Relaxed crystal structures

Pd8B (Fm-3m), no spin, relaxed in r2SCAN:
{"group": "Fm-3m", "cell": {"a": 8.009}, "sites": [["B", "4a", 0, 0, 0], ["Pd", "24e", 0.2555, 0, 0], ["Pd", "8c", 0.25, 0.25, 0.25]]}

PdGe (Pnma), relaxed in LDA:
{"group": "Pnma", "cell": {"a": 5.684, "b": 3.534, "c": 6.146}, "sites": [["Pd", "4c", 0.0053, 0.25, 0.1893], ["Ge", "4c", 0.185, 0.25, 0.5806]]}
